Relaxed point defects in GeMg9In14S32 (R3m)

Each is one defect in a periodic cell, named by the atoms that it adds and removes. Nearby atoms may have rearranged, and its site needn't be the most stable one. Unless it was free, the lattice is the bulk crystal's, which may come from another functional.

One interstitial In atom (Ge3In43Mg27S96, charge +3), loosely relaxed in r2SCAN:
169
Lattice="11.429 6.5986 0 11.429 -6.5986 0 3.8097 -2.1995 -24.7816" pbc="T T T"
Mg 15.231 -4.407 -24.068
Mg 11.425 2.202 -24.066
Mg 19.044 2.197 -24.067
S 9.704 -3.187 -23.353
S 13.141 -3.193 -23.355
S 17.322 -3.199 -23.351
S 20.758 -3.195 -23.353
S 11.425 -0.214 -23.355
S 19.034 -0.221 -23.355
S 15.236 -6.815 -23.317
S 13.513 3.399 -23.314
S 16.96 3.399 -23.315
S 7.619 0 -23.115
S 15.233 -0.01 -23.114
S 22.847 0.001 -23.12
In 11.419 -4.387 -21.744
In 19.047 -4.393 -21.733
In 5.711 -1.107 -21.713
In 9.533 -1.097 -21.735
In 13.32 -1.11 -21.735
In 17.14 -1.117 -21.734
In 20.931 -1.104 -21.746
In 24.763 -1.107 -21.719
In 15.239 2.198 -21.711
S 17.233 -5.55 -20.254
S 13.24 -5.544 -20.276
S 11.424 -2.197 -20.328
S 19.038 -2.207 -20.328
S 7.623 -2.099 -20.256
S 15.229 -2.109 -20.26
S 22.843 -2.105 -20.275
S 13.418 1.037 -20.253
S 17.053 1.037 -20.255
S 9.436 1.052 -20.259
S 21.024 1.052 -20.28
S 15.24 4.393 -20.311
Mg 15.233 -4.408 -19.394
Mg 11.429 2.199 -19.395
Mg 19.04 2.198 -19.393
In 22.844 0 -18.67
In 7.623 -0.002 -18.631
In 15.236 -0.014 -18.63
Mg 11.427 -2.182 -17.857
Mg 19.026 -2.217 -17.857
Mg 15.256 4.382 -17.844
S 11.422 -4.51 -17.111
S 24.667 -1.051 -17.112
S 21.038 -1.048 -17.109
S 19.059 -4.533 -17.043
S 15.272 -4.387 -16.952
S 13.449 -1.053 -17.041
S 5.821 -1.03 -17.041
S 9.41 -1.046 -17.042
S 17.034 -1.039 -17.041
S 15.228 2.061 -17.044
S 11.43 2.153 -16.953
S 19.011 2.214 -16.952
In 13.373 -5.486 -15.619
In 22.859 -2.253 -15.622
In 20.909 1.119 -15.618
In 17.157 -5.507 -15.509
In 7.614 -2.191 -15.512
In 15.242 -2.199 -15.511
In 9.518 1.085 -15.512
In 13.345 1.083 -15.511
In 17.129 1.087 -15.511
S 22.855 -0.009 -14.349
S 7.619 -0.006 -14.082
S 15.238 -0.009 -14.082
S 15.219 -6.463 -13.996
S 9.407 -3.389 -14
S 13.447 -3.397 -13.998
S 21.087 -3.36 -14
S 17.085 -3.342 -14.026
S 11.43 0.065 -14.027
S 19.062 0.137 -13.996
S 13.202 3.239 -14.001
S 17.204 3.257 -14.029
Mg 11.429 -2.244 -13.153
Mg 19.086 -2.185 -13.149
Mg 15.206 4.412 -13.149
In 15.317 -4.359 -12.442
In 11.428 2.103 -12.447
In 18.97 2.239 -12.445
Mg 11.453 -6.575 -12.056
Mg 7.621 0 -11.614
Mg 15.242 -0.001 -11.615
S 9.553 -5.508 -10.787
S 13.319 -5.508 -10.781
S 7.617 -2.345 -10.809
S 15.248 -2.344 -10.805
S 5.595 1.176 -10.803
S 9.652 1.167 -10.804
S 13.208 1.166 -10.807
S 17.269 1.173 -10.803
S 11.436 4.431 -10.787
S 3.784 -2.183 -10.674
S 11.43 -2.227 -10.676
S 19.083 -2.18 -10.671
In 9.502 -3.24 -9.252
In 22.85 -0.008 -9.259
In 13.374 3.25 -9.252
In 17.163 -3.291 -9.217
In 13.36 -3.238 -9.245
In 3.877 -0.01 -9.239
In 11.427 -0.016 -9.217
In 18.99 -0.009 -9.24
In 9.489 3.25 -9.24
In 17.13 3.304 -9.216
S 7.652 -4.416 -7.867
S 15.21 -4.416 -7.865
S 11.432 2.235 -7.867
S 11.434 -4.441 -7.78
S 1.871 -1.078 -7.78
S 20.996 -1.082 -7.774
S 5.569 -1.179 -7.712
S 9.658 -1.192 -7.718
S 13.195 -1.19 -7.716
S 17.29 -1.174 -7.715
S 7.631 2.362 -7.714
S 15.229 2.36 -7.718
Mg 7.618 -0.002 -7.04
Mg 15.238 -0.003 -7.04
Mg 11.461 -6.577 -6.493
Mg 18.98 -2.239 -6.092
Mg 11.424 -2.126 -6.095
Mg 15.302 4.353 -6.093
Mg 15.207 -4.42 -5.369
Mg 11.425 2.233 -5.37
Mg 19.076 2.176 -5.371
S 9.643 -3.264 -4.569
S 13.205 -3.269 -4.569
S 17.197 -3.266 -4.557
S 3.775 -0.131 -4.568
S 11.422 -0.071 -4.56
S 19.071 -0.132 -4.564
S 17.082 3.326 -4.557
S 9.423 3.381 -4.563
S 13.425 3.383 -4.564
S 7.615 -0.007 -4.54
S 15.232 -0.007 -4.539
S 22.851 -0.007 -4.212
In 5.713 -1.108 -3.165
In 9.52 -1.103 -3.165
In 13.326 -1.104 -3.167
In 17.135 -1.103 -3.162
In 7.608 2.191 -3.164
In 15.236 2.191 -3.161
In 11.423 -4.336 -3.017
In 20.887 -1.142 -3.014
In 13.389 5.461 -3.016
S 11.423 -2.154 -1.682
S 18.996 -2.233 -1.681
S 15.281 4.366 -1.682
S 7.622 -1.976 -1.49
S 15.22 -1.978 -1.49
S 5.899 0.973 -1.491
S 9.318 0.988 -1.492
S 13.526 0.986 -1.491
S 16.943 0.974 -1.488
S 13.152 -5.606 -1.4
S 21.125 0.991 -1.398
S 11.423 4.597 -1.397
Mg 15.255 -4.391 -0.742
Mg 11.422 2.167 -0.741
Mg 19.02 2.208 -0.746
Ge 7.614 -0.001 -0.075
Ge 15.227 -0.006 -0.074
Ge 11.424 6.592 -0.003

One interstitial In atom (Ge3In43Mg27S96, charge +1), loosely relaxed in r2SCAN:
169
Lattice="11.429 6.5986 0 11.429 -6.5986 0 3.8097 -2.1995 -24.7816" pbc="T T T"
Ge 11.423 -2.898 -24.625
Mg 15.285 -4.423 -24.099
Mg 18.991 2.177 -24.094
Mg 22.852 -3.995 -24.004
S 15.259 -6.789 -23.328
S 5.531 -3.184 -23.339
S 17.314 -3.183 -23.34
S 20.688 -3.128 -23.318
S 19.013 -0.191 -23.326
S 13.586 3.471 -23.319
S 9.635 -3.341 -23.172
S 13.209 -3.341 -23.18
S 15.202 -0.003 -23.154
S 7.64 -0.003 -23.149
S 22.852 -0.001 -23.073
S 11.419 0.297 -22.994
In 13.359 -7.687 -21.679
In 19.02 -4.392 -21.698
In 5.717 -1.107 -21.72
In 9.501 -1.065 -21.681
In 13.342 -1.068 -21.688
In 17.125 -1.104 -21.723
In 20.915 -1.09 -21.678
In 15.253 2.206 -21.7
In 11.419 -4.454 -21.515
S 17.213 -5.554 -20.261
S 3.827 -2.199 -20.288
S 11.424 -2.162 -20.311
S 19.016 -2.198 -20.289
S 22.852 -2.125 -20.258
S 17.057 1.044 -20.262
S 13.252 -5.593 -20.156
S 7.612 -2.1 -20.249
S 15.228 -2.098 -20.25
S 21.022 1.001 -20.153
S 9.385 1.067 -20.2
S 13.461 1.06 -20.201
Mg 15.247 -4.39 -19.329
Mg 11.424 2.183 -19.338
Mg 19.025 2.207 -19.334
In 7.597 0.01 -18.571
In 15.249 0.003 -18.566
In 22.855 -0.079 -18.528
Mg 11.426 -2.205 -17.772
Mg 19.04 -2.206 -17.789
Mg 15.24 4.39 -17.788
S 11.428 -4.544 -17.036
S 19.037 -4.525 -17.02
S 21.055 -1.066 -16.995
S 24.658 -1.063 -16.995
S 5.818 -1.035 -17.033
S 9.409 -1.039 -17.04
S 13.444 -1.045 -17.03
S 17.033 -1.039 -17.027
S 15.246 2.07 -17.019
S 15.239 -4.401 -16.915
S 11.43 2.193 -16.917
S 19.045 2.196 -16.921
In 13.336 -5.495 -15.459
In 17.137 -5.498 -15.455
In 7.621 -2.204 -15.477
In 15.237 -2.209 -15.46
In 9.528 1.095 -15.471
In 13.328 1.093 -15.466
In 17.148 1.1 -15.456
In 20.948 1.1 -15.463
In 22.861 -2.222 -15.43
S 7.62 -0.006 -14.078
S 15.239 -0.006 -14.075
S 22.858 -0.002 -14.071
S 15.239 -6.485 -13.984
S 9.426 -3.352 -14.003
S 13.435 -3.362 -13.986
S 17.043 -3.358 -13.988
S 21.053 -3.377 -13.979
S 5.818 -3.348 -13.999
S 11.426 0.109 -13.992
S 19.049 0.12 -13.987
S 13.235 3.222 -13.976
Mg 11.432 -2.204 -13.129
Mg 19.051 -2.202 -13.139
Mg 15.238 4.394 -13.131
In 7.623 -4.371 -12.348
In 15.245 -4.405 -12.331
In 11.425 2.179 -12.326
Mg 7.622 -0.001 -11.582
Mg 15.242 -0.008 -11.577
Mg 22.863 -0.006 -11.573
S 9.427 -5.418 -10.815
S 13.444 -5.445 -10.786
S 7.625 -2.315 -10.778
S 15.245 -2.327 -10.791
S 13.233 1.149 -10.786
S 5.618 1.157 -10.776
S 9.626 1.151 -10.771
S 17.248 1.178 -10.815
S 11.432 4.27 -10.797
S 11.436 -2.206 -10.702
S 19.053 -2.213 -10.71
S 15.241 4.394 -10.703
In 19.051 0.003 -9.308
In 13.35 3.304 -9.253
In 9.546 -3.298 -9.234
In 13.328 -3.295 -9.246
In 17.163 -3.29 -9.236
In 3.807 -0.027 -9.241
In 11.444 -0.029 -9.24
In 9.516 3.309 -9.239
In 17.131 3.299 -9.237
S 15.246 -4.404 -7.86
S 11.433 2.194 -7.867
S 17.26 -1.117 -7.802
S 20.845 -1.116 -7.806
S 19.051 2.193 -7.848
S 11.443 -4.265 -7.741
S 5.586 -1.181 -7.747
S 9.664 -1.181 -7.743
S 13.231 -1.181 -7.742
S 15.235 2.334 -7.743
S 7.627 2.363 -7.711
S 13.446 5.417 -7.746
Mg 7.625 -0.013 -7.233
Mg 11.442 -6.594 -7.1
Mg 15.236 0.006 -7.098
Mg 19.053 -2.033 -6.309
Mg 11.461 -2.221 -6.237
Mg 15.22 4.378 -6.238
Mg 7.622 -4.398 -5.411
Mg 15.235 -4.406 -5.434
Mg 11.457 2.193 -5.446
S 17.23 -3.115 -4.751
S 9.476 3.501 -4.766
S 9.63 -3.253 -4.591
S 13.27 -3.251 -4.551
S 3.78 -0.124 -4.649
S 7.62 -0.146 -4.632
S 11.459 -0.12 -4.65
S 13.413 3.346 -4.556
S 17.049 3.35 -4.583
S 11.428 -6.581 -4.535
S 19.05 -0.081 -4.465
S 15.25 0.01 -4.532
In 7.655 2.165 -3.781
In 11.428 -4.376 -3.188
In 1.912 -1.089 -3.207
In 5.645 -1.098 -3.215
In 9.59 -1.105 -3.231
In 13.327 -1.085 -3.205
In 20.978 -1.108 -3.153
In 15.25 2.22 -3.188
In 17.126 -1.121 -3.146
S 5.617 1.249 -1.917
S 9.582 1.252 -1.923
S 3.817 -2.172 -1.705
S 11.415 -2.168 -1.708
S 19.049 -2.282 -1.599
S 7.615 -2.185 -1.552
S 13.109 -5.591 -1.486
S 15.22 -1.928 -1.471
S 13.547 1.012 -1.49
S 16.944 0.972 -1.457
S 21.145 0.976 -1.456
S 11.44 4.669 -1.476
Mg 15.12 -4.318 -0.806
Mg 11.524 2.279 -0.817
Mg 19.043 2.077 -0.721
In 7.589 1.828 -0.56
Ge 11.444 -6.556 -0.066
Ge 15.21 0.044 -0.066

S in place of one Mg atom (Ge3In42Mg26S97, charge +2), loosely relaxed in r2SCAN:
168
Lattice="11.429 6.5986 0 11.429 -6.5986 0 3.8097 -2.1995 -24.7816" pbc="T T T"
Mg 7.621 -4.398 -24.132
Mg 15.238 -4.398 -24.08
Mg 11.431 2.201 -24.081
S 15.25 -6.82 -23.356
S 5.539 -3.196 -23.357
S 9.702 -3.195 -23.358
S 13.136 -3.197 -23.355
S 17.329 -3.178 -23.354
S 20.769 -3.178 -23.355
S 11.418 -0.22 -23.356
S 19.049 -0.205 -23.36
S 13.532 3.402 -23.355
S 11.434 -6.6 -23.134
S 7.62 0.006 -23.132
S 15.235 -0.002 -23.133
In 13.344 -7.702 -21.731
In 11.43 -4.397 -21.728
In 19.049 -4.386 -21.731
In 5.713 -1.101 -21.725
In 9.527 -1.099 -21.726
In 13.325 -1.104 -21.731
In 17.145 -1.101 -21.726
In 20.952 -1.101 -21.727
In 15.239 2.202 -21.727
S 13.251 -5.551 -20.263
S 9.612 -5.55 -20.262
S 17.233 -5.544 -20.262
S 3.814 -2.202 -20.321
S 11.426 -2.202 -20.324
S 19.049 -2.193 -20.322
S 7.619 -2.095 -20.26
S 15.235 -2.101 -20.263
S 22.862 -2.097 -20.261
S 13.418 1.048 -20.261
S 17.055 1.049 -20.261
S 9.437 1.056 -20.263
Mg 7.619 -4.398 -19.364
Mg 15.239 -4.4 -19.359
Mg 11.43 2.202 -19.36
In 11.433 -6.598 -18.61
In 7.621 0.007 -18.608
In 15.235 -0.003 -18.609
Mg 3.813 -2.2 -17.821
Mg 11.428 -2.199 -17.823
Mg 19.049 -2.196 -17.822
S 13.229 -7.636 -17.037
S 11.428 -4.524 -17.042
S 19.051 -4.521 -17.038
S 5.826 -1.034 -17.036
S 9.418 -1.033 -17.039
S 13.442 -1.039 -17.036
S 17.034 -1.038 -17.039
S 21.063 -1.033 -17.041
S 15.24 2.072 -17.039
S 7.619 -4.397 -16.929
S 15.241 -4.401 -16.924
S 11.433 2.202 -16.925
In 9.52 -5.495 -15.491
In 13.336 -5.499 -15.49
In 17.145 -5.497 -15.486
In 7.623 -2.201 -15.491
In 15.239 -2.205 -15.487
In 22.86 -2.199 -15.491
In 9.53 1.103 -15.488
In 13.334 1.1 -15.488
In 17.148 1.099 -15.491
S 11.427 -6.597 -14.083
S 7.624 -0.001 -14.081
S 15.242 -0.003 -14.081
S 15.239 -6.48 -13.978
S 5.819 -3.359 -13.982
S 9.42 -3.354 -13.988
S 13.436 -3.365 -13.986
S 17.044 -3.363 -13.985
S 21.063 -3.355 -13.986
S 11.435 0.122 -13.984
S 19.044 0.119 -13.985
S 13.231 3.241 -13.98
Mg 3.811 -2.201 -13.15
Mg 11.431 -2.199 -13.143
Mg 19.051 -2.2 -13.142
In 7.621 -4.399 -12.365
In 15.24 -4.398 -12.361
In 11.43 2.201 -12.36
Mg 11.407 -6.581 -11.608
Mg 7.641 0.016 -11.605
Mg 15.24 -0.026 -11.604
S 9.404 -5.427 -10.779
S 13.42 -5.445 -10.763
S 7.625 -2.298 -10.768
S 15.238 -2.339 -10.777
S 13.25 1.149 -10.762
S 17.232 1.148 -10.763
S 5.629 1.152 -10.762
S 9.645 1.171 -10.777
S 11.424 4.303 -10.769
S 3.809 -2.199 -10.664
S 11.431 -2.197 -10.688
S 19.049 -2.201 -10.687
In 5.751 -3.316 -9.319
In 3.809 0.037 -9.314
In 13.296 3.287 -9.321
In 9.56 -3.303 -9.226
In 13.322 -3.266 -9.221
In 17.156 -3.268 -9.223
In 11.409 -0.024 -9.225
In 19.073 -0.028 -9.225
In 9.49 3.292 -9.223
S 7.603 -4.39 -7.858
S 15.238 -4.419 -7.854
S 11.446 2.21 -7.856
S 11.448 -4.272 -7.718
S 9.624 -1.179 -7.724
S 20.856 -1.181 -7.722
S 13.215 -1.144 -7.721
S 17.263 -1.145 -7.722
S 7.6 2.326 -7.718
S 5.491 -1.235 -7.642
S 15.239 2.462 -7.641
S 13.559 5.365 -7.646
Mg 11.406 -6.584 -6.987
Mg 7.645 0.014 -6.985
Mg 15.24 -0.031 -6.982
S 15.245 4.385 -6.318
Mg 11.428 -2.198 -6.18
Mg 19.049 -2.197 -6.18
Mg 7.646 -4.414 -5.421
Mg 15.239 -4.37 -5.417
Mg 11.405 2.186 -5.42
S 5.588 -3.227 -4.687
S 3.812 -0.141 -4.68
S 13.462 3.37 -4.685
S 9.608 -3.248 -4.563
S 13.249 -3.249 -4.564
S 17.231 -3.248 -4.563
S 11.431 -0.098 -4.566
S 19.051 -0.099 -4.564
S 9.44 3.351 -4.565
S 11.432 -6.598 -4.511
S 7.622 0 -4.511
S 15.241 0 -4.509
In 1.91 -1.097 -3.183
In 5.713 -1.097 -3.184
In 13.318 -1.109 -3.151
In 7.621 2.219 -3.152
In 15.238 2.199 -3.18
In 11.429 -4.379 -3.15
In 9.544 -1.109 -3.148
In 17.164 -1.11 -3.147
In 20.94 -1.109 -3.149
S 3.813 -2.202 -1.768
S 11.429 -2.2 -1.693
S 19.052 -2.2 -1.694
S 9.738 -5.621 -1.479
S 13.164 -5.616 -1.503
S 7.602 -1.99 -1.503
S 15.24 -1.953 -1.478
S 5.886 0.982 -1.502
S 9.313 0.977 -1.481
S 13.522 1.009 -1.502
S 16.957 1.01 -1.503
S 11.449 4.607 -1.503
Mg 7.636 -4.408 -0.767
Mg 15.24 -4.38 -0.765
Mg 11.413 2.19 -0.767
Ge 0.02 -0.01 -0.068
Ge 7.601 -0.008 -0.068
Ge 15.239 0.021 -0.065

S in place of one Mg atom (Ge3In42Mg26S97, charge -2), loosely relaxed in r2SCAN:
168
Lattice="11.429 6.5986 0 11.429 -6.5986 0 3.8097 -2.1995 -24.7816" pbc="T T T"
Mg 7.679 -4.404 -24.08
Mg 15.199 -4.421 -24.093
Mg 11.452 2.269 -24.102
S 15.306 -6.788 -23.325
S 5.575 -3.188 -23.335
S 9.724 -3.163 -23.324
S 17.29 -3.214 -23.309
S 20.812 -3.195 -23.335
S 13.195 -3.143 -23.329
S 11.461 -0.173 -23.339
S 19.088 -0.169 -23.332
S 13.547 3.406 -23.325
S 11.547 -6.536 -23.054
S 7.657 0.023 -23.11
S 15.285 0.025 -23.124
In 13.372 -1.094 -21.754
In 21.039 -1.051 -21.813
In 13.376 -7.656 -21.724
In 11.484 -4.383 -21.729
In 19.132 -4.352 -21.734
In 5.73 -1.072 -21.747
In 9.566 -1.104 -21.749
In 17.232 -1.039 -21.748
In 15.249 2.235 -21.749
S 3.837 -2.178 -20.303
S 11.471 -2.183 -20.308
S 19.11 -2.159 -20.322
S 15.303 -2.065 -20.255
S 9.641 -5.527 -20.218
S 13.308 -5.51 -20.174
S 17.293 -5.515 -20.245
S 7.636 -2.075 -20.245
S 22.892 -2.086 -20.216
S 9.476 1.044 -20.235
S 13.45 1.053 -20.247
S 17.073 1.09 -20.238
Mg 7.652 -4.38 -19.373
Mg 15.3 -4.362 -19.363
Mg 11.46 2.217 -19.372
In 11.452 -6.585 -18.628
In 7.645 0.012 -18.623
In 15.265 0.01 -18.631
Mg 3.823 -2.183 -17.826
Mg 11.451 -2.195 -17.831
Mg 19.076 -2.184 -17.847
S 13.241 -7.626 -17.016
S 11.443 -4.514 -17.019
S 19.068 -4.51 -17.032
S 5.84 -1.02 -17.035
S 9.435 -1.031 -17.03
S 13.466 -1.028 -17.038
S 17.057 -1.029 -17.036
S 21.081 -1.024 -17.024
S 15.25 2.084 -17.038
S 7.632 -4.385 -16.928
S 15.265 -4.383 -16.922
S 11.444 2.205 -16.929
In 9.535 -5.489 -15.482
In 13.352 -5.488 -15.483
In 17.158 -5.485 -15.48
In 7.631 -2.191 -15.486
In 15.258 -2.194 -15.486
In 22.871 -2.194 -15.482
In 9.541 1.109 -15.485
In 13.344 1.108 -15.488
In 17.156 1.109 -15.492
S 11.444 -6.592 -14.068
S 7.631 0.01 -14.072
S 15.25 0.006 -14.076
S 15.252 -6.472 -13.989
S 5.824 -3.351 -13.999
S 9.424 -3.351 -13.989
S 21.069 -3.354 -13.99
S 13.448 -3.347 -13.995
S 17.057 -3.348 -13.988
S 11.442 0.121 -13.996
S 19.053 0.128 -13.994
S 13.243 3.244 -13.99
Mg 3.818 -2.193 -13.127
Mg 11.436 -2.197 -13.134
Mg 19.062 -2.19 -13.129
In 7.617 -4.396 -12.335
In 15.243 -4.388 -12.335
In 11.441 2.201 -12.334
Mg 11.43 -6.595 -11.569
Mg 7.621 0.005 -11.568
Mg 15.239 0.001 -11.572
S 13.442 -5.432 -10.79
S 7.615 -2.321 -10.788
S 15.236 -2.319 -10.775
S 5.611 1.17 -10.781
S 9.635 1.165 -10.79
S 13.23 1.161 -10.774
S 17.248 1.163 -10.783
S 20.841 1.161 -10.784
S 11.434 4.278 -10.784
S 11.423 -2.2 -10.704
S 19.048 -2.195 -10.698
S 15.238 4.397 -10.695
In 9.527 -3.296 -9.22
In 13.307 -3.292 -9.214
In 17.16 -3.288 -9.208
In 3.808 -0.016 -9.224
In 11.421 -0.023 -9.216
In 19.044 -0.013 -9.21
In 9.509 3.309 -9.222
In 13.346 3.311 -9.207
In 17.132 3.305 -9.209
S 15.228 -4.401 -7.842
S 11.421 2.194 -7.84
S 19.04 2.194 -7.821
S 11.411 -4.275 -7.744
S 2.024 -1.159 -7.732
S 5.594 -1.165 -7.74
S 9.62 -1.173 -7.75
S 13.188 -1.181 -7.726
S 17.256 -1.167 -7.733
S 20.837 -1.165 -7.74
S 7.627 2.335 -7.736
S 15.237 2.339 -7.731
Mg 15.216 -0.008 -7.077
Mg 7.61 0.001 -7.033
Mg 22.854 -0.004 -7.028
Mg 3.822 -2.183 -6.178
Mg 11.367 -2.229 -6.18
Mg 19.066 -2.189 -6.186
Mg 15.178 -4.438 -5.382
Mg 11.372 2.174 -5.379
Mg 19.002 2.165 -5.335
S 9.571 -3.273 -4.564
S 13.173 -3.292 -4.602
S 17.226 -3.322 -4.645
S 3.823 -0.127 -4.556
S 11.339 -0.136 -4.601
S 18.997 -0.146 -4.563
S 15.15 -0.043 -4.569
S 17.012 3.345 -4.564
S 9.423 3.384 -4.563
S 13.367 3.374 -4.634
S 7.592 -0.012 -4.526
S 22.836 -0.017 -4.519
In 17.056 -1.266 -3.243
In 1.911 -1.098 -3.168
In 13.228 -1.141 -3.217
In 7.639 2.196 -3.178
In 15.104 2.224 -3.24
In 11.374 -4.42 -3.119
In 5.723 -1.141 -3.081
In 9.46 -1.145 -3.113
In 20.905 -1.061 -3.088
S 11.387 -2.213 -1.701
S 18.992 -2.221 -1.717
S 16.704 0.806 -1.679
S 15.211 4.362 -1.699
S 13.216 -5.631 -1.495
S 15.088 -2.118 -1.544
S 13.383 0.94 -1.549
S 5.891 1.05 -1.487
S 9.358 1.058 -1.494
S 11.465 4.574 -1.492
S 9.818 -5.652 -1.405
S 7.619 -1.869 -1.403
Mg 15.241 -4.437 -0.756
S 18.292 1.494 -0.798
Mg 11.42 2.211 -0.772
Ge 15.054 -0.146 -0.123
Ge 0.063 -0.026 -0.122
Ge 7.634 0.064 -0.135

S in place of one Mg atom (Ge3In42Mg26S97, charge -1, atomic moments summing to 0.7 μB), loosely relaxed in r2SCAN:
168
Lattice="11.429 6.5986 0 11.429 -6.5986 0 3.8097 -2.1995 -24.7816" pbc="T T T"
Mg 7.656 -4.416 -24.094
Mg 15.179 -4.434 -24.098
Mg 11.426 2.274 -24.12
S 11.437 -0.181 -23.364
S 13.537 3.399 -23.351
S 15.28 -6.805 -23.336
S 5.555 -3.193 -23.343
S 9.698 -3.156 -23.344
S 13.164 -3.155 -23.341
S 17.285 -3.207 -23.317
S 20.757 -3.225 -23.297
S 19.039 -0.191 -23.311
S 11.434 -6.53 -23.109
S 7.619 0.023 -23.106
S 15.265 0.017 -23.123
In 13.329 -7.666 -21.785
In 9.54 -1.095 -21.755
In 13.338 -1.092 -21.759
In 20.981 -1.052 -21.76
In 11.432 -4.364 -21.741
In 19.074 -4.378 -21.688
In 5.698 -1.072 -21.726
In 17.186 -1.041 -21.711
In 15.216 2.232 -21.733
S 3.8 -2.176 -20.316
S 11.441 -2.178 -20.314
S 19.07 -2.172 -20.303
S 15.263 -2.074 -20.256
S 9.62 -5.521 -20.218
S 13.265 -5.527 -20.239
S 17.25 -5.523 -20.227
S 7.617 -2.075 -20.246
S 22.873 -2.081 -20.243
S 9.454 1.043 -20.23
S 13.424 1.048 -20.246
S 17.045 1.095 -20.229
Mg 7.628 -4.374 -19.359
Mg 15.248 -4.373 -19.364
Mg 11.441 2.221 -19.365
In 11.449 -6.583 -18.628
In 7.632 0.003 -18.608
In 15.243 0.012 -18.617
Mg 3.819 -2.187 -17.833
Mg 11.441 -2.189 -17.83
Mg 19.062 -2.184 -17.82
S 13.24 -7.622 -17.029
S 11.442 -4.511 -17.03
S 19.061 -4.514 -17.029
S 5.832 -1.026 -17.027
S 9.427 -1.03 -17.024
S 13.455 -1.026 -17.029
S 17.044 -1.022 -17.029
S 21.076 -1.023 -17.031
S 15.246 2.085 -17.031
S 7.628 -4.386 -16.92
S 15.251 -4.383 -16.924
S 11.439 2.21 -16.923
In 9.535 -5.489 -15.484
In 13.344 -5.486 -15.485
In 17.153 -5.487 -15.48
In 7.629 -2.192 -15.475
In 15.25 -2.19 -15.479
In 22.869 -2.186 -15.485
In 9.534 1.111 -15.479
In 13.343 1.112 -15.479
In 17.153 1.112 -15.481
S 11.439 -6.587 -14.066
S 7.626 0.008 -14.065
S 15.247 0.01 -14.067
S 15.248 -6.468 -13.992
S 9.431 -3.352 -13.988
S 5.823 -3.349 -13.988
S 13.446 -3.347 -13.991
S 17.051 -3.349 -13.989
S 21.07 -3.35 -13.99
S 11.438 0.127 -13.99
S 19.056 0.127 -13.992
S 13.236 3.248 -13.989
Mg 3.814 -2.19 -13.137
Mg 11.437 -2.192 -13.133
Mg 19.06 -2.192 -13.136
In 7.623 -4.396 -12.339
In 15.241 -4.387 -12.338
In 11.436 2.204 -12.335
Mg 11.429 -6.592 -11.568
Mg 7.62 0.002 -11.567
Mg 15.241 0.006 -11.569
S 9.414 -5.432 -10.774
S 13.441 -5.428 -10.783
S 7.618 -2.324 -10.778
S 15.236 -2.316 -10.774
S 5.608 1.17 -10.781
S 9.632 1.163 -10.785
S 13.23 1.164 -10.773
S 17.252 1.167 -10.777
S 11.429 4.279 -10.779
S 3.811 -2.2 -10.704
S 11.427 -2.195 -10.699
S 19.044 -2.19 -10.702
In 5.698 -3.291 -9.217
In 9.534 -3.289 -9.214
In 13.309 -3.283 -9.214
In 17.159 -3.284 -9.217
In 3.808 -0.02 -9.235
In 11.426 -0.022 -9.22
In 19.043 -0.013 -9.214
In 9.5 3.312 -9.23
In 13.351 3.311 -9.217
S 15.231 -4.402 -7.851
S 11.421 2.198 -7.851
S 19.042 2.2 -7.825
S 11.42 -4.261 -7.733
S 2.025 -1.162 -7.742
S 5.599 -1.164 -7.744
S 9.634 -1.167 -7.736
S 13.202 -1.168 -7.718
S 17.257 -1.164 -7.725
S 20.832 -1.164 -7.736
S 7.62 2.344 -7.736
S 15.236 2.34 -7.726
Mg 11.428 -6.599 -7.063
Mg 7.615 0.007 -7.06
Mg 15.228 0 -7.07
Mg 3.827 -2.178 -6.204
Mg 11.392 -2.209 -6.178
Mg 19.059 -2.186 -6.191
Mg 15.197 -4.439 -5.402
Mg 11.371 2.171 -5.404
Mg 19.033 2.184 -5.349
S 13.353 3.394 -4.666
S 9.602 -3.263 -4.552
S 13.218 -3.264 -4.592
S 17.223 -3.308 -4.648
S 3.846 -0.129 -4.575
S 11.373 -0.119 -4.574
S 17.029 3.339 -4.56
S 9.43 3.383 -4.58
S 19.021 -0.118 -4.544
S 7.61 0.001 -4.546
S 15.214 -0.002 -4.52
S 22.864 -0.005 -4.545
In 15.091 2.273 -3.279
In 17.103 -1.231 -3.245
In 1.928 -1.081 -3.192
In 13.269 -1.123 -3.19
In 7.638 2.199 -3.196
In 11.43 -4.41 -3.141
In 5.745 -1.13 -3.101
In 9.473 -1.133 -3.113
In 20.956 -1.08 -3.12
S 11.423 -2.207 -1.704
S 19.012 -2.214 -1.736
S 15.221 4.367 -1.717
S 13.256 -5.632 -1.501
S 15.182 -2.064 -1.521
S 5.899 1.048 -1.503
S 13.501 0.954 -1.521
S 9.364 1.057 -1.499
S 11.5 4.548 -1.509
S 9.905 -5.677 -1.431
S 7.619 -1.885 -1.425
S 16.729 0.922 -1.449
S 18.564 1.049 -0.774
Mg 11.455 2.186 -0.77
Mg 15.27 -4.42 -0.748
Ge 7.628 0.049 -0.155
Ge 0.113 -0.065 -0.138
Ge 15.107 -0.167 -0.034
